Relaxed structures: C2/m Al2O3(100) on P4/nmm BiOBr(001)

2 cells of Al2O3(100) on 2 of BiOBr(001), with [010] along [110]; the film is strained by −1.0% and −4.4% in the plane and +2.7% along its normal. The learned potential PET-MAD placed the film on the substrate, for up to three pairs of terminations. DFT then relaxed up to 6 Å on each side of the interface, with the rest of the substrate held and the rest of the film rigid, and the same atoms of each slab alone.

The interface (32 Al, 12 Bi, 12 Br and 60 O atoms), relaxed in r2SCAN+rVV10:
116
Lattice="3.9257 3.9257 0 -3.9257 3.9257 0 0 0 60.48" pbc="T T F"
Br -1.967 3.93 7.04
Br 1.959 3.93 7.04
Bi -0.006 1.962 8.634
Bi -0.006 5.888 8.634
O -0.003 0.003 9.875
O 1.96 1.964 9.875
O -0.003 3.929 9.875
O 1.96 5.89 9.875
Bi -1.965 3.929 11.121
Bi 1.96 3.929 11.121
Br 0 1.963 12.661
Br 0 5.889 12.661
Br -1.963 3.926 15.214
Br 1.963 3.926 15.214
Bi 0 1.963 16.762
Bi 0 5.889 16.762
O 0 0 18.011
O -1.963 1.963 18.011
O 1.963 1.963 18.011
O 0 3.926 18.011
Bi -1.963 3.926 19.259
Bi 1.963 3.926 19.259
Br 0 1.963 20.807
Br 0 5.889 20.807
Br -1.963 3.926 23.36
Br 1.963 3.926 23.36
Bi -0.001 1.963 24.898
Bi 0 5.889 24.907
O 0 0.004 26.146
O -1.96 1.964 26.146
O 1.958 1.963 26.146
O -0.001 3.922 26.146
Bi -1.963 3.926 27.392
Bi 1.963 3.925 27.378
Br -0.003 5.891 28.941
Br 0.001 1.962 28.95
O 1.846 2.09 31.894
O 0.106 3.831 31.869
O 3.803 4.048 31.895
O 2.063 5.788 31.869
Al -0.011 1.978 32.104
Al 1.952 3.942 32.14
Al -2.949 2.952 32.753
Al -0.984 4.917 32.753
O -1.954 3.922 33.816
O 0.009 5.885 33.819
O -0.031 1.999 33.942
O 1.931 3.962 33.957
Al -0.985 0.996 34.974
Al 0.972 2.953 34.974
Al -2.015 3.983 35.71
Al -0.053 5.946 35.711
O -3.835 3.842 35.795
O -1.873 5.803 35.795
O -2.052 2.058 35.913
O -0.091 4.02 35.913
O -1.902 3.872 37.7
O 0.061 5.835 37.7
O -0.107 2.072 37.837
O 1.856 4.035 37.837
Al -1.933 1.935 37.883
Al 0.029 3.898 37.883
Al 0.965 0.992 38.684
Al 2.928 2.955 38.684
O -1.946 5.867 39.722
O 0.017 7.83 39.722
O -2.021 2.031 39.756
O -0.058 3.994 39.756
Al -1.008 2.981 40.794
Al 0.955 4.944 40.794
Al -0.072 0.074 41.595
O 0.066 1.9 41.639
Al 1.891 2.036 41.595
O 2.028 3.863 41.639
O -2.064 4.029 41.778
O -0.102 5.992 41.778
O -3.881 3.888 43.558
O -1.918 5.851 43.558
O -2.086 2.088 43.695
Al -1.949 3.914 43.741
O -0.123 4.05 43.695
Al 0.013 5.877 43.741
Al 0.949 2.971 44.542
Al 2.912 4.934 44.542
O 0.001 1.957 45.58
O 1.964 3.92 45.58
O -2.037 4.01 45.613
O -0.074 5.973 45.613
Al -2.987 2.997 46.652
Al -1.024 4.96 46.652
O -1.913 1.916 47.497
Al -0.088 2.052 47.453
O 0.05 3.879 47.497
Al 1.875 4.015 47.453
O -0.117 0.119 47.636
O 1.845 2.082 47.636
O 0.029 1.93 49.41
O 1.992 3.893 49.41
O -2.112 4.072 49.517
O -0.149 6.035 49.517
Al 1.956 1.967 49.617
Al 3.919 3.93 49.617
Al -1.036 2.995 50.342
Al 0.927 4.958 50.342
O -0.028 3.951 51.367
O 1.935 5.914 51.367
O 1.896 2.029 51.51
O 3.858 3.992 51.51
Al 0.926 1.036 52.58
Al 2.889 2.999 52.58
Al -2.01 2.01 53.19
Al -0.047 3.973 53.19
O -1.898 3.861 53.435
O 0.065 5.824 53.435
O -0.166 2.128 53.461
O 1.797 4.091 53.461

The strained slab of C2/m Al2O3(100) alone (32 Al and 48 O atoms), relaxed in r2SCAN+rVV10:
80
Lattice="3.9257 3.9257 0 -3.9257 3.9257 0 0 0 35.84" pbc="T T F"
O -0.119 0.128 7.146
O -1.855 1.864 7.12
O 1.844 2.09 7.146
O 0.107 3.827 7.12
Al -0.009 1.98 7.385
Al 1.954 3.943 7.385
Al -2.945 2.954 8.001
Al -0.983 4.917 8.001
O -1.952 3.923 9.068
O 0.011 5.886 9.068
O -0.029 2 9.209
O 1.934 3.963 9.209
Al -0.985 0.993 10.233
Al 0.978 2.956 10.233
O -3.832 3.841 11.05
Al -2.012 3.984 10.963
O -1.869 5.804 11.05
Al -0.05 5.947 10.963
O -2.051 2.059 11.166
O -0.088 4.021 11.166
O -1.9 3.873 12.952
O 0.063 5.836 12.952
Al -1.931 1.937 13.135
O -0.105 2.073 13.089
Al 0.031 3.899 13.135
O 1.858 4.036 13.089
Al 0.968 0.994 13.936
Al 2.93 2.956 13.936
O -2.019 2.032 15.007
O -0.056 3.995 15.007
O -1.944 5.868 14.974
O 0.019 7.831 14.974
Al -1.006 2.982 16.046
Al 0.957 4.945 16.046
Al -0.07 0.075 16.847
Al 1.893 2.037 16.847
O 0.068 1.901 16.891
O 2.03 3.864 16.891
O -2.062 4.03 17.03
O -0.1 5.993 17.03
O -3.878 3.889 18.81
O -1.916 5.852 18.81
O -2.084 2.089 18.946
O -0.121 4.052 18.946
Al -1.947 3.915 18.992
Al 0.016 5.878 18.992
Al 0.952 2.972 19.794
Al 2.914 4.935 19.794
O 0.003 1.958 20.832
O 1.966 3.921 20.832
O -2.035 4.011 20.865
O -0.072 5.974 20.865
Al -2.985 2.998 21.904
Al -1.022 4.961 21.904
O -1.911 1.917 22.749
Al -0.086 2.053 22.704
O 0.052 3.88 22.749
Al 1.877 4.016 22.704
O -0.115 0.12 22.887
O 1.847 2.083 22.887
O 0.031 1.931 24.662
O 1.994 3.894 24.662
O -2.11 4.073 24.769
O -0.147 6.036 24.769
Al -0.005 0.005 24.869
Al 1.958 1.968 24.869
Al -1.034 2.997 25.594
Al 0.929 4.959 25.594
O -1.989 1.989 26.619
O -0.026 3.952 26.619
O -0.065 0.067 26.762
O 1.898 2.03 26.762
Al 0.928 1.037 27.832
Al 2.891 3 27.832
Al -2.008 2.011 28.442
Al -0.045 3.974 28.442
O -0.164 2.129 28.713
O -1.896 3.862 28.687
O 1.799 4.092 28.713
O 0.067 5.825 28.687
